Relaxed structures from a DFT study of a regular O atom near the interface of amorphous HfO2 on amorphous InGaZn4O7

They can include metastable forms and reference structures, such as a clean host or a free molecule. Learned potentials proposed many of the starting structures, and made any amorphous part.

A reaction's end (Ga11HHf40In11O157Zn44, charge +1), relaxed in HSE06:
264
Lattice="11 0 0 0 11 0 0 0 26.5684" pbc="T T T"
O 4.39 8.609 0.138
O 10.955 7.093 0.527
O 2.946 6.478 0.649
In 1.477 2.494 0.838
O 6.781 8.957 0.912
O 9.73 9.472 0.891
Zn 0.18 10.763 1.042
Zn 7.32 7.082 1.063
O 6.158 5.53 1.312
Zn 5.914 1.773 1.395
Zn 2.853 8.364 1.424
O 1.296 4.455 1.458
In 8 10.498 1.542
O 5.156 10.964 1.525
O 1.848 9.944 1.59
O 10.876 1.564 2.023
Zn 4.418 6.041 1.954
Zn 10.18 7.875 2.147
Zn 3.321 0.058 2.184
O 7.832 1.4 2.3
O 2.631 1.867 2.473
Zn 5.531 9.153 2.475
O 5.436 3.186 2.605
Ga 9.311 2.347 2.744
O 8.899 4.104 2.681
Zn 6.919 4.366 2.691
O 8.439 7.189 2.748
O 4.239 7.812 2.882
Zn 1.491 5.174 3.19
O 3.468 5.42 3.603
O 0.12 6.514 3.635
O 7.066 9.944 3.582
Zn 0.998 1.857 3.71
In 3.749 3.215 3.709
O 10.205 9.16 3.977
O 3.992 10.595 4.049
In 9.063 5.667 4.117
Zn 8.149 8.527 4.268
Zn 5.795 0.239 4.369
O 1.743 3.531 4.437
O 9.967 1.879 4.493
O 7.097 4.897 4.615
Ga 3.645 7.049 4.591
O 2.192 8.346 4.611
Zn 10.143 10.94 4.637
Ga 0.402 7.946 4.763
O 5.021 2.084 5.044
O 1.274 0.297 5.118
Ga 2.742 10.023 5.184
Zn 6.34 3.405 5.483
O 8.296 7.194 5.652
O 5.067 7.406 5.706
Zn 1.066 4.692 5.908
O 10.062 4.963 5.854
Zn 9.57 3.076 6.08
Zn 6.539 6.157 6.092
O 2.425 6.067 6.262
O 9.081 10.817 6.338
O 6.033 10.862 6.374
Ga 1.22 1.375 6.641
O 0.141 7.847 6.572
Zn 4.663 1.331 6.763
O 7.748 2.516 6.774
Zn 5.388 8.984 6.772
H 9.769 0.227 6.93
O 0.471 2.997 6.924
O 5.366 4.527 6.897
O 3.293 9.486 6.913
Ga 7.562 0.653 7.042
In 9.457 6.574 7.326
O 2.86 1.119 7.421
Zn 3.716 5.282 7.504
Zn 2.094 7.641 7.534
O 0.099 0.345 7.725
Zn 10.665 9.389 7.654
O 7.623 5.573 7.99
In 6.574 3.701 8.441
O 6.371 8.389 8.384
O 5.265 2.018 8.495
Ga 2.692 10.463 8.495
Zn 0.652 3.898 8.724
O 10.668 5.562 8.726
O 7.687 0.32 8.812
O 9.442 8.373 8.794
O 1.381 9.135 8.799
O 2.625 4.153 8.899
O 3.498 6.929 8.872
Zn 3.345 2.369 9.226
Ga 0.26 0.941 9.495
Zn 4.676 8.364 9.51
In 6.768 6.486 9.64
O 4.187 10.247 9.632
Zn 5.712 0.581 9.719
O 2.058 0.769 9.845
O 10.713 2.61 9.833
In 7.756 9.377 9.804
O 5.356 4.928 10.022
O 7.363 3.17 10.415
O 10.127 10.877 10.404
Zn 8.231 1.404 10.48
In 3.306 5.525 10.461
Ga 10.291 5.935 10.456
In 10.971 8.961 10.476
O 8.452 6.143 10.892
O 6.093 8.007 10.887
O 4.118 2.074 11.032
O 0.573 7.098 11.068
O 6.924 10.986 11.135
Zn 5.573 3.391 11.38
O 8.955 8.882 11.517
In 3.319 10.979 11.567
Zn 8.433 4.299 11.659
O 10.428 4.575 11.716
Zn 10.775 2.656 11.799
O 1.586 9.773 11.918
O 2.322 4.596 12.068
O 3.741 6.916 12.065
Zn 2.1 7.938 12.206
O 9.08 1.634 12.307
Zn 9.371 10.66 12.269
Zn 2.77 2.672 12.406
Zn 8.312 7.399 12.575
Ga 5.182 7.958 12.605
O 4.708 9.742 12.593
O 1.034 1.826 12.967
Zn 6.358 10.797 12.979
Zn 0.514 5.483 13.099
O 5.142 4.026 13.177
O 6.559 7.033 13.438
O 3.721 0.947 13.453
O 8.176 4.117 13.572
Zn 3.47 5.107 13.635
Zn 1.024 10.88 13.731
O 6.54 1.634 13.799
O 1.399 7.124 13.793
Ga 8.265 2.293 13.892
O 9.579 6.659 13.889
O 10.199 9.981 13.876
Zn 6.483 5.092 14.001
O 7.176 9.596 14.29
O 2.953 3.202 14.403
Zn 10.752 8.135 14.369
O 10.918 4.262 14.639
Zn 4.067 10.267 14.631
Hf 4.805 2.246 14.694
O 4.52 8.207 14.718
O 2.176 9.721 14.888
Hf 1.134 2.697 14.99
O 9.307 1.527 15.191
Hf 9.277 5.263 15.37
O 3.101 5.758 15.447
Hf 2.583 7.715 15.442
Hf 8.745 10.329 15.391
Hf 6.514 7.85 15.544
O 0.982 0.863 15.603
O 7.272 5.9 15.629
O 4.763 0.691 16.018
O 5.099 3.775 16.041
O 8.48 8.346 16.115
O 8.191 3.759 16.233
O 0.655 7.931 16.175
O 7.534 0.466 16.552
O 10.264 9.988 16.615
O 1.819 3.321 16.806
Hf 1.316 10.282 16.882
O 5.383 6.579 17.016
O 5.875 9.109 17.013
Hf 3.376 4.636 17.134
O 9.819 6.027 17.147
Hf 8.725 2.071 17.236
O 2.911 8.785 17.192
Hf 6.593 4.714 17.384
Hf 10.106 8.036 17.482
Hf 5.846 0.076 17.673
O 1.942 0.711 18.081
O 10.235 3.507 18.064
Hf 4.479 7.93 18.194
O 10.15 1.027 18.293
O 7.238 2.866 18.336
O 2.975 6.236 18.315
Hf 0.899 2.31 18.514
O 4.878 4.263 18.498
O 0.331 9.4 18.647
O 7.672 5.807 18.747
O 8.75 8.666 18.921
O 7.493 0.293 19.008
O 4.739 9.88 18.972
O 5.087 1.484 19.212
O 2.315 3.805 19.201
Hf 9.539 5.09 19.196
O 0.305 6.87 19.338
Hf 9.355 10.605 19.57
O 5.633 7.423 19.838
Hf 4.177 3.223 20.087
Hf 1.843 5.677 20.082
Hf 7.195 1.976 20.322
Hf 7.658 7.687 20.298
O 8.639 3.624 20.386
Hf 1.063 8.761 20.375
O 0.622 1.995 20.515
O 2.75 7.563 20.63
O 2.39 10.304 20.562
Hf 4.347 10.965 20.558
O 10.937 4.67 20.726
O 8.975 1.113 20.85
O 8.978 6.396 20.926
O 5.886 3.405 21.107
O 10.868 10.331 21.052
O 3.32 1.661 21.173
O 3.56 4.982 21.187
O 8.344 9.507 21.287
O 6.149 0.507 21.432
Hf 10.005 2.724 21.568
Hf 4.684 7.38 21.672
Hf 1.572 0.707 21.827
O 4.702 9.437 21.895
O 10.948 7.975 22.064
O 6.702 7.979 22.161
O 1.397 5.932 22.308
Hf 10.219 5.881 22.453
O 5.734 5.879 22.649
O 7.835 2.516 22.669
Hf 6.579 10.031 22.719
Hf 9.871 9.851 22.839
O 10.839 1.147 22.942
O 1.729 3.256 22.971
Hf 6.533 4.06 22.963
O 1.625 9.713 22.992
Hf 2.952 4.677 23.135
O 10.292 3.93 23.192
O 8.266 5.476 23.426
O 3.557 7.268 23.359
Hf 1.531 7.701 23.452
O 4.615 3.477 23.631
O 8.271 10.867 23.565
O 2.364 0.987 23.767
O 8.829 8.254 23.779
Hf 7.102 7.064 24.085
O 5.717 0.581 24.234
Hf 0.531 2.465 24.482
O 10.96 6.707 24.466
O 6.042 8.879 24.505
Hf 7.75 1.501 24.638
O 10.778 9.655 24.729
Hf 4.051 1.876 24.844
Zn 9.127 4.13 24.882
O 2.464 5.67 24.86
O 7.169 3.567 24.959
Hf 1.834 10.427 24.967
O 9.533 2.089 25.1
O 5.592 6.119 25.259
O 2.15 8.415 25.269
Hf 3.903 7.162 25.463
O 2.385 2.894 25.588
Hf 9.854 8.075 25.619
O 10.977 4.095 25.73
O 3.652 0.014 25.753
O 8.194 6.981 25.895
O 0.82 0.86 26.049
Hf 5.546 10.177 26.053
Zn 5.888 4.391 26.244
O 7.262 0.391 26.317
O 5.091 2.595 26.373
Hf 1.093 5.617 26.387
